Relaxed structures from a DFT study of Ir on Pt's site in free-standing monolayer 1T-PtS2

They can include metastable forms and reference structures, such as a clean host or a free molecule. Learned potentials proposed many of the starting structures, and made any amorphous part.

A slab (IrPt24S50, charge +2, net moment 1 μB), relaxed in r2SCAN+rVV10:
75
Lattice="17.6178 0 0 -8.8089 15.2574 0 0 0 18" pbc="T T F"
S 5.287 1.018 7.736
S 12.32 1.023 7.74
S 3.526 4.078 7.731
S 7.047 4.071 7.748
S 10.567 4.072 7.747
S 14.085 4.077 7.74
S 8.807 7.12 7.748
S 7.042 10.165 7.733
S 10.571 10.169 7.739
S 1.756 1.022 7.751
S 8.805 1.002 7.77
S 15.857 1.016 7.762
S -0.004 4.085 7.753
S -1.757 7.123 7.776
S 1.748 7.124 7.773
S 5.267 7.131 7.768
S 12.344 7.131 7.771
S -3.522 10.182 7.775
S -0.004 10.175 7.786
S 3.515 10.182 7.774
S -5.281 13.22 7.756
S -1.77 13.216 7.774
S 1.763 13.218 7.776
S 5.271 13.219 7.753
S 8.804 13.226 7.752
Ir 0.002 -0.001 8.933
Pt 3.528 0.003 8.99
Pt 7.03 0.002 9.007
Pt 10.58 0.003 9.01
Pt 14.079 0.002 8.989
Pt -1.77 3.064 8.99
Pt 1.765 3.066 8.986
Pt 5.285 3.055 8.977
Pt 8.806 3.05 8.99
Pt 12.324 3.057 8.986
Pt -0.003 6.105 9.03
Pt 3.514 6.094 9.004
Pt 7.041 6.107 8.987
Pt 10.571 6.107 8.991
Pt 14.096 6.094 9.01
Pt -1.769 9.156 9.029
Pt 1.761 9.156 9.029
Pt 5.289 9.168 9.006
Pt 8.806 9.153 8.979
Pt 12.322 9.168 9.008
Pt -3.528 12.209 9.028
Pt -0.004 12.212 9.028
Pt 3.521 12.209 9.029
Pt 7.038 12.197 8.986
Pt 10.571 12.2 8.991
S 0.001 2.015 10.213
S 3.524 2.041 10.23
S 7.035 2.044 10.24
S 10.573 2.045 10.244
S 14.087 2.039 10.232
S 5.285 5.077 10.237
S 8.805 5.088 10.228
S 12.325 5.079 10.244
S 7.054 8.142 10.239
S 10.557 8.142 10.242
S 8.804 11.185 10.232
S -7.071 14.254 10.225
S 7.064 14.251 10.213
S -1.765 5.08 10.266
S 1.76 5.083 10.264
S -3.54 8.133 10.255
S -0.004 8.137 10.266
S 3.534 8.131 10.252
S -5.295 11.195 10.264
S -1.768 11.193 10.269
S 1.761 11.193 10.266
S 5.288 11.193 10.265
S -3.534 14.247 10.263
S 3.527 14.247 10.266
S -0.004 14.258 10.254

A slab (IrPt24S50, charge +2, net moment 1 μB), relaxed in r2SCAN+rVV10:
75
Lattice="17.6178 0 0 -8.8089 15.2574 0 0 0 18" pbc="T T F"
S 15.834 1.107 7.64
S 5.273 1.012 7.809
S 8.821 0.995 7.832
S 12.378 0.993 7.813
S 0.002 4.105 7.773
S 3.508 4.069 7.818
S 7.041 4.055 7.814
S 10.568 4.061 7.803
S 14.077 4.103 7.759
S -1.761 7.144 7.812
S 1.756 7.132 7.831
S 5.277 7.117 7.824
S 8.799 7.113 7.809
S 12.331 7.139 7.82
S -3.53 10.185 7.813
S -0.005 10.185 7.829
S 3.524 10.184 7.845
S 7.032 10.172 7.83
S 10.556 10.168 7.803
S -5.311 13.224 7.782
S -1.769 13.223 7.815
S 1.78 13.216 7.824
S 5.316 13.204 7.811
S 8.744 13.226 7.821
S 1.679 1.004 7.856
Ir 17.422 0.043 8.935
Pt 3.485 0.006 9.026
Pt 14.193 0.003 9.026
Pt 1.732 3.049 9.045
Pt 12.345 3.049 9.021
Pt -1.772 3.083 8.979
Pt -3.526 6.109 9.041
Pt 10.568 6.1 9.046
Pt 10.544 12.207 9.033
Pt 7.036 -0.001 9.062
Pt 10.606 0.001 9.06
Pt 5.275 3.047 9.057
Pt 8.81 3.043 9.056
Pt -0.006 6.116 9.066
Pt 3.518 6.102 9.067
Pt 7.042 6.091 9.058
Pt 5.282 9.14 9.078
Pt 8.801 9.139 9.058
Pt -1.771 9.171 9.071
Pt 1.759 9.161 9.077
Pt 12.321 9.169 9.059
Pt -3.543 12.218 9.054
Pt -0.001 12.218 9.071
Pt 3.542 12.211 9.09
Pt 7.047 12.183 9.1
S -7.151 14.281 10.222
S -0.055 2.036 10.276
S 3.497 2.031 10.289
S 7.041 2.036 10.304
S 10.598 2.042 10.295
S 14.135 2.046 10.27
S -1.771 5.076 10.283
S 1.751 5.075 10.302
S 5.281 5.075 10.307
S 8.81 5.077 10.293
S 12.334 5.068 10.278
S -3.535 8.138 10.304
S -0.01 8.145 10.308
S 3.518 8.129 10.321
S 7.048 8.118 10.312
S 10.564 8.129 10.296
S -5.309 11.212 10.29
S -1.778 11.212 10.309
S 1.765 11.202 10.313
S 5.286 11.166 10.344
S 8.82 11.165 10.315
S -3.563 14.255 10.288
S 0.015 14.262 10.302
S 3.593 14.271 10.285
S 7.081 14.196 10.36

A slab (IrPt24S50, charge +2, net moment 3 μB), relaxed in r2SCAN+rVV10:
75
Lattice="17.6178 0 0 -8.8089 15.2574 0 0 0 18" pbc="T T F"
S 5.283 1.009 7.74
S 8.814 0.999 7.748
S 12.345 1.01 7.74
S 3.52 4.062 7.74
S 7.05 4.064 7.735
S 10.578 4.064 7.736
S 14.107 4.062 7.741
S 5.277 7.125 7.747
S 8.814 7.12 7.735
S 12.351 7.125 7.748
S 7.052 10.178 7.739
S 10.576 10.178 7.74
S 1.747 1.003 7.785
S 15.88 1.003 7.786
S 0.005 4.072 7.771
S -1.747 7.116 7.762
S 1.756 7.116 7.761
S -3.515 10.178 7.762
S 0.005 10.169 7.774
S 3.525 10.179 7.761
S -5.275 13.217 7.771
S -1.763 13.212 7.762
S 1.773 13.212 7.762
S 5.285 13.218 7.771
S 8.814 13.243 7.785
Pt 5.29 3.049 8.974
Pt 8.814 3.045 8.974
Pt 12.337 3.049 8.974
Pt -1.762 3.059 9.015
Pt 1.771 3.059 9.015
Pt -3.512 6.09 8.996
Pt 0.005 6.105 9.021
Pt 3.522 6.09 8.995
Pt 7.049 6.102 8.974
Pt 10.579 6.102 8.974
Pt -5.286 9.162 8.995
Pt -1.76 9.15 9.013
Pt 1.769 9.15 9.013
Pt 5.296 9.162 8.994
Pt 8.814 9.152 8.973
Pt -7.036 12.194 9.014
Pt -3.515 12.201 9.021
Pt 0.005 12.206 9.013
Pt 3.524 12.201 9.021
Pt 7.046 12.194 9.014
Pt -5.269 15.254 9.015
Pt -1.769 15.254 8.995
Pt 1.779 15.254 8.996
Pt 5.279 15.254 9.015
Ir -8.804 15.255 9.075
S 3.54 2.038 10.249
S 7.048 2.04 10.228
S 10.579 2.04 10.228
S 14.088 2.038 10.249
S 5.296 5.075 10.227
S 8.814 5.083 10.216
S 12.332 5.075 10.228
S -3.534 8.126 10.234
S 3.543 8.126 10.233
S 7.061 8.134 10.227
S 10.566 8.134 10.228
S 8.814 11.173 10.248
S -7.045 14.239 10.25
S 0.005 14.255 10.234
S 0.005 2.028 10.25
S -1.76 5.089 10.265
S 1.77 5.089 10.265
S 0.005 8.136 10.256
S -5.277 11.18 10.265
S -1.756 11.185 10.256
S 1.765 11.185 10.256
S 5.286 11.18 10.264
S -3.512 14.237 10.265
S 3.521 14.237 10.265
S 7.055 14.239 10.25

A slab (IrPt24S50, net moment 1 μB), relaxed in r2SCAN+rVV10:
75
Lattice="17.6178 0 0 -8.8089 15.2574 0 0 0 18" pbc="T T F"
S 5.293 1.018 7.747
S 12.326 1.018 7.749
S 3.527 4.074 7.748
S 7.047 4.069 7.75
S 10.57 4.069 7.75
S 14.09 4.075 7.748
S 7.044 10.166 7.75
S 10.574 10.164 7.748
S 1.76 1.016 7.769
S 8.809 1.015 7.753
S 15.856 1.018 7.768
S -0.001 4.072 7.757
S -1.76 7.121 7.76
S 1.76 7.122 7.76
S 5.283 7.122 7.755
S 8.809 7.12 7.75
S 12.334 7.121 7.754
S -3.521 10.172 7.76
S 0.001 10.172 7.763
S 3.523 10.173 7.761
S -5.282 13.221 7.756
S -1.761 13.221 7.759
S 1.763 13.221 7.76
S 5.284 13.222 7.759
S 8.81 13.223 7.768
Ir -0.001 0 8.983
Pt 3.528 -0.001 8.996
Pt 7.047 0 9
Pt 10.571 0 9.001
Pt 14.09 0.001 8.999
Pt -1.764 3.056 8.998
Pt 1.763 3.055 8.997
Pt 5.286 3.052 8.992
Pt 8.809 3.052 8.995
Pt 12.331 3.052 8.993
Pt -3.524 6.103 9.001
Pt 0 6.104 9.008
Pt 3.523 6.102 9.001
Pt 7.047 6.103 8.996
Pt 10.57 6.103 8.996
Pt -5.285 9.154 9.001
Pt -1.761 9.155 9.007
Pt 1.762 9.155 9.007
Pt 5.286 9.155 9.002
Pt 8.809 9.154 8.994
Pt -7.044 12.202 8.997
Pt -3.522 12.205 9.007
Pt 0.001 12.206 9.007
Pt 3.524 12.206 9.009
Pt 7.046 12.203 9
S -0.001 2.029 10.225
S 3.524 2.034 10.239
S 7.046 2.036 10.241
S 10.571 2.036 10.242
S 14.093 2.036 10.24
S 5.286 5.084 10.242
S 8.808 5.086 10.24
S 12.331 5.085 10.242
S -3.525 8.137 10.249
S 3.526 8.136 10.25
S 7.049 8.136 10.243
S 10.569 8.137 10.242
S 8.81 11.188 10.24
S -7.052 14.242 10.224
S -3.519 14.24 10.25
S 0 14.242 10.249
S 7.053 14.245 10.226
S -1.764 5.091 10.252
S 1.764 5.089 10.251
S 0 8.137 10.253
S -5.282 11.184 10.251
S -1.761 11.189 10.252
S 1.762 11.189 10.253
S 5.283 11.185 10.253
S 3.519 14.241 10.253

A slab (IrPt24S50, charge +1, net moment 2 μB), relaxed in r2SCAN+rVV10:
75
Lattice="17.6178 0 0 -8.8089 15.2574 0 0 0 18" pbc="T T F"
S 1.747 1.002 7.747
S 5.273 1.004 7.72
S 8.808 1.008 7.716
S 12.346 1.014 7.728
S -0.006 4.068 7.738
S 3.515 4.067 7.709
S 7.045 4.065 7.708
S 10.577 4.065 7.709
S 14.103 4.059 7.727
S -1.755 7.118 7.73
S 1.757 7.121 7.725
S 5.282 7.122 7.707
S 8.81 7.124 7.709
S 12.34 7.126 7.716
S -3.517 10.178 7.729
S 0.001 10.171 7.737
S 3.521 10.176 7.725
S 7.046 10.181 7.71
S 10.575 10.188 7.721
S -5.281 13.22 7.738
S -1.764 13.215 7.729
S 1.767 13.219 7.73
S 5.285 13.229 7.741
S 15.9 0.993 7.776
S 8.817 13.247 7.751
Pt 5.282 3.047 8.947
Pt 7.047 6.103 8.949
Pt 8.812 9.159 8.948
Pt 10.577 0.001 8.967
Pt 14.092 0.003 8.996
Pt 8.809 3.05 8.952
Pt 1.764 3.052 8.975
Pt 12.333 3.052 8.964
Pt 15.852 3.054 8.995
Pt -3.521 6.097 8.967
Pt 0.002 6.104 8.98
Pt 3.524 6.102 8.959
Pt 10.572 6.103 8.952
Pt -5.286 9.162 8.966
Pt -1.76 9.152 8.977
Pt 1.764 9.153 8.975
Pt 5.287 9.155 8.959
Pt -7.036 12.208 8.991
Pt -3.516 12.202 8.984
Pt 0.003 12.206 8.977
Pt 3.524 12.205 8.98
Pt 7.05 12.203 8.977
Pt -5.285 15.246 8.989
Pt -1.768 15.255 8.966
Ir -8.755 15.232 9.112
S 0.012 2.03 10.202
S 3.529 2.035 10.218
S 7.045 2.04 10.2
S 10.569 2.04 10.206
S 14.087 2.04 10.235
S -1.764 5.095 10.231
S 1.772 5.087 10.216
S 5.29 5.079 10.193
S 8.81 5.085 10.195
S 12.327 5.085 10.207
S -3.532 8.13 10.205
S 0.003 8.136 10.222
S 3.535 8.131 10.205
S 7.055 8.136 10.194
S 10.565 8.136 10.201
S -5.277 11.182 10.229
S -1.757 11.187 10.226
S 1.765 11.187 10.222
S 5.29 11.179 10.217
S 8.813 11.183 10.221
S -3.515 14.239 10.226
S 3.515 14.239 10.23
S 7.06 14.235 10.196
S 0.001 14.251 10.205
S -7.018 14.224 10.293

A slab (IrPt24S50, charge +1), relaxed in r2SCAN+rVV10:
75
Lattice="17.6178 0 0 -8.8089 15.2574 0 0 0 18" pbc="T T F"
S 5.304 1.017 7.727
S 12.315 1.014 7.729
S 15.838 1.027 7.75
S 0 4.091 7.728
S 3.532 4.086 7.727
S 7.047 4.069 7.732
S 10.568 4.068 7.73
S 14.084 4.086 7.723
S 8.807 7.119 7.729
S 7.036 10.159 7.728
S 10.58 10.156 7.722
S -5.267 13.213 7.728
S 5.267 13.214 7.733
S 8.808 13.204 7.748
S 1.772 1.024 7.771
S 8.809 1.001 7.759
S -1.755 7.13 7.774
S 1.756 7.131 7.777
S 5.271 7.129 7.759
S 12.344 7.127 7.751
S -3.512 10.174 7.773
S 0.001 10.173 7.789
S 3.513 10.176 7.78
S -1.756 13.214 7.777
S 1.76 13.213 7.78
Ir 17.614 -0.001 8.814
Pt 7.046 0.003 9.002
Pt 10.573 0.004 9.003
Pt -1.764 3.067 8.956
Pt 1.762 3.069 8.959
Pt 5.288 3.054 8.973
Pt 8.808 3.051 8.98
Pt 12.329 3.054 8.971
Pt -0.001 6.103 9.02
Pt 3.525 6.101 9.001
Pt 7.046 6.104 8.98
Pt 10.57 6.103 8.977
Pt 14.091 6.101 8.996
Pt -1.762 9.155 9.029
Pt 1.762 9.155 9.034
Pt 5.29 9.155 9.002
Pt 8.809 9.151 8.97
Pt 12.329 9.153 8.995
Pt -7.036 12.197 8.956
Pt -3.525 12.206 9.02
Pt 0 12.206 9.034
Pt 3.527 12.208 9.028
Pt 7.035 12.198 8.963
Pt -5.27 15.249 8.959
Pt 5.272 15.251 8.963
S -0.004 2.008 10.18
S 3.522 2.034 10.211
S 7.043 2.044 10.232
S 10.574 2.045 10.231
S 14.096 2.036 10.208
S -1.77 5.076 10.246
S 1.766 5.076 10.249
S 5.291 5.078 10.232
S 8.809 5.086 10.212
S 12.326 5.08 10.227
S 7.058 8.136 10.231
S 10.561 8.135 10.226
S -5.298 11.187 10.245
S 8.811 11.19 10.207
S -3.53 14.249 10.249
S -7.073 14.25 10.18
S 7.073 14.255 10.186
S -3.535 8.131 10.259
S -0.001 8.13 10.275
S 3.534 8.132 10.265
S -1.769 11.192 10.274
S 1.767 11.193 10.278
S 5.299 11.189 10.255
S 0 14.253 10.265
S 3.53 14.253 10.255

A slab (IrPt24S50, charge +1, net moment 2 μB), relaxed in HSE06:
75
Lattice="17.6268 0 0 -8.8134 15.2653 0 0 0 18" pbc="T T F"
S 5.265 1.002 7.722
S 8.81 1.011 7.709
S 12.36 1.011 7.738
S -0.011 4.065 7.748
S 3.508 4.061 7.713
S 7.042 4.066 7.698
S 10.583 4.067 7.704
S 14.118 4.056 7.738
S -1.758 7.123 7.729
S 1.754 7.124 7.722
S 5.281 7.128 7.701
S 8.813 7.133 7.698
S 12.343 7.131 7.709
S -3.519 10.184 7.729
S 0 10.177 7.734
S 3.521 10.185 7.722
S 7.051 10.198 7.713
S 10.578 10.205 7.722
S -5.283 13.227 7.749
S -1.765 13.221 7.729
S 1.766 13.227 7.729
S 5.288 13.242 7.748
S 1.732 0.984 7.774
S 15.922 0.985 7.817
S 8.828 13.274 7.774
Pt 7.045 -0.001 8.942
Pt 10.575 0.003 8.943
Pt 5.284 3.049 8.928
Pt 8.81 3.054 8.925
Pt 12.335 3.055 8.947
Pt 3.525 6.105 8.933
Pt 7.05 6.107 8.919
Pt 10.574 6.109 8.925
Pt 14.099 6.106 8.943
Pt -5.29 9.165 8.942
Pt 5.289 9.16 8.933
Pt 8.815 9.165 8.928
Pt 14.095 0.004 8.995
Pt 1.764 3.052 8.966
Pt 15.857 3.057 8.995
Pt -0.001 6.109 8.959
Pt -1.761 9.158 8.955
Pt 1.764 9.159 8.95
Pt -7.037 12.215 8.983
Pt -3.516 12.207 8.967
Pt 0.002 12.212 8.955
Pt 3.523 12.212 8.96
Pt 7.053 12.212 8.966
Pt -5.284 15.252 8.983
Ir -8.741 15.225 9.175
S 5.294 5.085 10.146
S 8.811 5.09 10.144
S 7.057 8.138 10.146
S 0.013 2.035 10.172
S 3.535 2.038 10.187
S 7.049 2.043 10.154
S 10.567 2.044 10.161
S 14.084 2.046 10.208
S -1.773 5.106 10.192
S 1.773 5.092 10.174
S 12.327 5.093 10.161
S -3.537 8.137 10.162
S 0.003 8.142 10.179
S 3.537 8.135 10.158
S 10.569 8.14 10.154
S -5.28 11.183 10.19
S -1.756 11.191 10.185
S 1.764 11.192 10.179
S 5.291 11.184 10.174
S 8.816 11.185 10.187
S -3.512 14.247 10.19
S 3.505 14.248 10.192
S 7.058 14.237 10.17
S -0.002 14.26 10.163
S -6.997 14.217 10.302

A slab (IrPt24S50, charge +1), relaxed in HSE06:
75
Lattice="17.6268 0 0 -8.8134 15.2653 0 0 0 18" pbc="T T F"
S 5.269 1.003 7.73
S 8.812 1.009 7.715
S 12.362 1.009 7.746
S 3.51 4.062 7.722
S 7.045 4.066 7.703
S 10.585 4.066 7.709
S 14.121 4.055 7.746
S -1.757 7.123 7.738
S 1.754 7.124 7.732
S 5.282 7.127 7.708
S 8.815 7.132 7.703
S 12.345 7.13 7.715
S -3.519 10.184 7.739
S 0 10.177 7.744
S 3.521 10.184 7.732
S 7.051 10.195 7.722
S 10.58 10.201 7.73
S -1.766 13.221 7.739
S 1.766 13.225 7.738
S 1.735 0.985 7.789
S 15.922 0.984 7.83
S -0.009 4.065 7.76
S -5.286 13.229 7.763
S 5.288 13.241 7.76
S 8.828 13.271 7.787
Pt 5.288 3.051 8.935
Pt 8.812 3.053 8.929
Pt 3.526 6.106 8.942
Pt 7.051 6.106 8.925
Pt 10.575 6.107 8.93
Pt 5.289 9.159 8.942
Pt 8.815 9.161 8.935
Pt 10.575 0.002 8.951
Pt 14.093 0.004 9.008
Pt 1.769 3.054 8.978
Pt 12.336 3.055 8.954
Pt 15.857 3.058 9.008
Pt 0 6.109 8.97
Pt 14.1 6.106 8.951
Pt -5.288 9.163 8.951
Pt -1.761 9.158 8.965
Pt 1.764 9.158 8.96
Pt -7.039 12.209 8.995
Pt -3.517 12.208 8.978
Pt 0.002 12.211 8.965
Pt 3.522 12.211 8.97
Pt 7.053 12.207 8.978
Pt -5.279 15.256 8.996
Pt -1.765 15.263 8.95
Ir -8.743 15.225 9.19
S 8.812 5.089 10.149
S 0.016 2.035 10.174
S 3.541 2.042 10.197
S 7.052 2.044 10.16
S 10.568 2.044 10.167
S 14.083 2.046 10.22
S -1.773 5.107 10.203
S 1.775 5.094 10.185
S 5.297 5.086 10.154
S 12.327 5.091 10.167
S -3.536 8.135 10.172
S 0.003 8.142 10.189
S 3.537 8.135 10.167
S 7.058 8.136 10.154
S 10.569 8.137 10.16
S -5.28 11.18 10.2
S -1.756 11.191 10.194
S 1.764 11.191 10.189
S 5.29 11.181 10.185
S 8.815 11.179 10.197
S -3.508 14.248 10.2
S 3.504 14.247 10.203
S 7.058 14.234 10.172
S 0 14.26 10.172
S -6.992 14.215 10.297

A slab (IrPt24S50, net moment 1 μB), relaxed in HSE06:
75
Lattice="17.6268 0 0 -8.8134 15.2653 0 0 0 18" pbc="T T F"
S 1.762 1.017 7.785
S 5.293 1.018 7.769
S 8.814 1.016 7.774
S 12.335 1.018 7.77
S 15.861 1.024 7.777
S -0.001 4.076 7.776
S 3.527 4.075 7.771
S 7.049 4.071 7.772
S 10.574 4.071 7.77
S 14.097 4.077 7.768
S -1.761 7.126 7.78
S 1.762 7.126 7.781
S 5.285 7.126 7.777
S 8.812 7.123 7.772
S 12.339 7.124 7.774
S -3.523 10.176 7.779
S 0.001 10.177 7.782
S 3.525 10.178 7.782
S 7.049 10.173 7.773
S 10.579 10.169 7.77
S -5.284 13.226 7.774
S -1.761 13.228 7.779
S 1.764 13.228 7.78
S 5.288 13.23 7.777
S 8.817 13.225 7.78
Ir 0 0 8.967
Pt 7.05 0 8.999
Pt 10.577 0.001 9
Pt 14.1 0.002 8.997
Pt -1.765 3.058 8.995
Pt 1.761 3.056 8.996
Pt 5.287 3.053 8.994
Pt 8.812 3.053 8.996
Pt 12.337 3.054 8.993
Pt -3.526 6.107 9
Pt -0.001 6.108 9.006
Pt 3.524 6.105 9.002
Pt 7.05 6.106 8.998
Pt 10.575 6.106 8.996
Pt -5.287 9.158 9
Pt -1.762 9.159 9.006
Pt 1.763 9.16 9.007
Pt 5.289 9.16 9.003
Pt 8.814 9.157 8.996
Pt -7.047 12.208 8.995
Pt -3.523 12.211 9.004
Pt 0.001 12.213 9.006
Pt 3.526 12.213 9.007
Pt 7.051 12.21 8.998
Pt -5.285 15.262 8.994
S -0.006 2.03 10.209
S 3.523 2.033 10.219
S 7.049 2.036 10.221
S 10.576 2.037 10.221
S 14.101 2.038 10.218
S -1.765 5.091 10.228
S 1.763 5.089 10.228
S 5.288 5.086 10.223
S 8.813 5.088 10.22
S 12.337 5.088 10.221
S -3.526 8.141 10.228
S 0.001 8.142 10.232
S 3.527 8.141 10.229
S 7.052 8.14 10.224
S 10.575 8.14 10.222
S -5.286 11.191 10.227
S -1.762 11.195 10.231
S 1.764 11.196 10.231
S 5.29 11.194 10.23
S 8.816 11.194 10.22
S -7.056 14.246 10.208
S -3.524 14.247 10.226
S 0 14.25 10.227
S 3.525 14.25 10.229
S 7.059 14.254 10.209

A slab (IrPt24S50, charge +2, net moment 1 μB), relaxed in HSE06:
75
Lattice="17.6268 0 0 -8.8134 15.2653 0 0 0 18" pbc="T T F"
S 7.033 4.061 7.65
S 1.694 0.995 7.718
S 5.226 0.987 7.678
S 8.797 1.001 7.664
S 12.378 1.005 7.711
S 14.135 4.048 7.727
S -0.026 4.078 7.729
S 3.487 4.065 7.658
S 10.589 4.057 7.666
S -1.757 7.128 7.714
S 1.744 7.133 7.694
S 5.275 7.132 7.661
S 8.814 7.131 7.662
S 12.348 7.126 7.681
S -3.518 10.184 7.717
S -0.002 10.18 7.711
S 3.521 10.191 7.688
S 7.059 10.206 7.691
S 10.586 10.202 7.711
S -5.3 13.213 7.733
S -1.779 13.214 7.694
S 1.766 13.225 7.688
S 5.305 13.246 7.72
S 15.977 0.996 7.824
S 8.88 13.278 7.786
Pt 10.57 0.006 8.897
Pt 5.266 3.044 8.868
Pt 8.803 3.049 8.876
Pt 1.751 3.058 8.926
Pt 12.339 3.052 8.92
Pt -0.003 6.119 8.943
Pt 3.519 6.107 8.893
Pt 7.045 6.101 8.874
Pt 10.573 6.1 8.888
Pt 14.099 6.104 8.923
Pt -5.285 9.153 8.925
Pt -1.759 9.16 8.94
Pt 1.766 9.165 8.923
Pt 5.29 9.16 8.896
Pt 8.818 9.154 8.901
Pt 0 12.217 8.921
Pt 3.525 12.218 8.922
Pt 7.071 12.211 8.948
Pt -1.791 15.263 8.895
Pt 14.112 0.009 8.979
Pt -1.758 3.068 9
Pt -7.02 12.19 9.001
Pt -3.519 12.204 8.951
Pt -5.328 15.25 8.952
Ir -8.654 15.234 9.216
S 7.031 2.047 10.101
S 10.558 2.045 10.118
S 1.779 5.084 10.139
S 5.288 5.071 10.093
S 8.804 5.081 10.099
S 12.322 5.086 10.132
S -3.535 8.128 10.144
S 3.542 8.133 10.119
S 7.054 8.127 10.108
S 10.567 8.123 10.126
S 1.769 11.205 10.144
S 5.296 11.187 10.137
S -3.54 14.262 10.147
S -0.013 14.276 10.112
S 3.507 14.261 10.148
S 7.109 14.263 10.068
S 3.517 2.04 10.151
S 14.086 2.048 10.199
S 0.037 2.053 10.204
S -1.774 5.115 10.186
S 0.011 8.149 10.161
S -5.262 11.159 10.193
S -1.753 11.2 10.162
S 8.817 11.162 10.182
S -6.983 14.167 10.35

A slab (IrPt24S50, charge -1), relaxed in r2SCAN+rVV10:
75
Lattice="17.6178 0 0 -8.8089 15.2574 0 0 0 18" pbc="T T F"
S -1.767 7.117 7.747
S 1.767 7.117 7.747
S -3.529 10.169 7.747
S 0 10.171 7.739
S 3.529 10.169 7.746
S -1.762 13.229 7.747
S 1.762 13.229 7.746
S 1.76 1.017 7.772
S 5.298 1.027 7.754
S 8.809 1.026 7.756
S 12.321 1.027 7.754
S 15.858 1.017 7.772
S 0 4.064 7.757
S 3.538 4.074 7.754
S 7.052 4.071 7.766
S 10.566 4.071 7.766
S 14.08 4.074 7.754
S 5.293 7.115 7.756
S 8.809 7.115 7.766
S 12.325 7.115 7.756
S 7.05 10.157 7.754
S 10.569 10.157 7.754
S -5.289 13.225 7.757
S 5.289 13.226 7.756
S 8.809 13.226 7.772
Ir 0 0.001 8.998
Pt 3.523 0 8.999
Pt 7.049 0 9
Pt 10.569 0 9
Pt 14.095 0 8.999
Pt -1.762 3.051 9
Pt 1.762 3.051 9
Pt 5.285 3.051 9.007
Pt 8.809 3.052 9.012
Pt 12.333 3.051 9.007
Pt -3.524 6.104 9
Pt 0 6.102 8.993
Pt 3.525 6.104 9
Pt 7.047 6.103 9.012
Pt 10.571 6.103 9.012
Pt -5.284 9.153 9
Pt -1.762 9.154 8.988
Pt 1.762 9.155 8.988
Pt 5.285 9.153 9
Pt 8.809 9.156 9.007
Pt -7.047 12.207 8.999
Pt -3.524 12.207 8.992
Pt 0 12.206 8.988
Pt 3.525 12.207 8.992
Pt 7.048 12.207 8.999
S 0 2.03 10.226
S 3.52 2.032 10.243
S 14.098 2.032 10.243
S -1.759 5.101 10.246
S 1.76 5.101 10.246
S -3.516 8.142 10.244
S 0 8.142 10.234
S 3.516 8.142 10.244
S -5.271 11.184 10.246
S -1.757 11.186 10.234
S 1.758 11.186 10.234
S 5.272 11.184 10.245
S 8.809 11.194 10.242
S -7.05 14.243 10.225
S -3.512 14.231 10.246
S 0 14.231 10.244
S 3.512 14.231 10.246
S 7.051 14.243 10.225
S 7.047 2.028 10.253
S 10.571 2.028 10.253
S 5.28 5.088 10.253
S 8.809 5.086 10.261
S 12.338 5.088 10.253
S 7.042 8.141 10.253
S 10.576 8.141 10.253

A slab (IrPt24S50, charge -1), relaxed in HSE06:
75
Lattice="17.6268 0 0 -8.8134 15.2653 0 0 0 18" pbc="T T F"
S 1.764 1.018 7.793
S 5.3 1.028 7.775
S 8.814 1.028 7.778
S 12.327 1.028 7.776
S 15.863 1.019 7.793
S 0 4.065 7.778
S 3.541 4.076 7.775
S 7.056 4.073 7.79
S 10.572 4.073 7.79
S 14.086 4.076 7.775
S -1.769 7.12 7.765
S 1.768 7.12 7.765
S 5.298 7.119 7.778
S 8.813 7.118 7.79
S 12.329 7.118 7.778
S -3.532 10.174 7.765
S 0 10.177 7.756
S 3.532 10.174 7.765
S 7.054 10.162 7.776
S 10.573 10.162 7.776
S -5.293 13.233 7.778
S -1.763 13.237 7.765
S 1.764 13.237 7.765
S 5.293 13.233 7.779
S 8.813 13.229 7.794
Ir 0 0 9
Pt 3.525 0 9
Pt 7.053 0 9
Pt 10.575 0 9
Pt 14.102 0 9.001
Pt -1.763 3.053 9
Pt 1.763 3.053 9
Pt 5.287 3.053 9.009
Pt 8.814 3.053 9.015
Pt 12.34 3.053 9.01
Pt -3.526 6.108 9
Pt 0 6.106 8.99
Pt 3.526 6.108 9
Pt 7.051 6.106 9.015
Pt 10.576 6.106 9.015
Pt -5.287 9.158 9
Pt -1.763 9.159 8.985
Pt 1.763 9.159 8.985
Pt 5.287 9.158 9
Pt 8.814 9.16 9.01
Pt -7.051 12.213 9
Pt -3.526 12.213 8.99
Pt 0 12.212 8.985
Pt 3.526 12.213 8.991
Pt 7.051 12.213 9.001
S 0 2.038 10.208
S 3.521 2.033 10.222
S 7.05 2.028 10.235
S 10.577 2.028 10.235
S 14.107 2.033 10.223
S -1.76 5.105 10.225
S 1.76 5.105 10.224
S 5.282 5.091 10.235
S 8.814 5.088 10.244
S 12.345 5.092 10.235
S -3.516 8.147 10.222
S 0 8.147 10.21
S 3.516 8.147 10.222
S 7.045 8.145 10.235
S 10.582 8.146 10.235
S -5.272 11.189 10.225
S -1.758 11.192 10.21
S 1.758 11.192 10.21
S 5.273 11.189 10.225
S 8.814 11.2 10.223
S -7.05 14.248 10.208
S -3.513 14.237 10.225
S 0 14.237 10.223
S 3.513 14.237 10.225
S 7.05 14.247 10.208
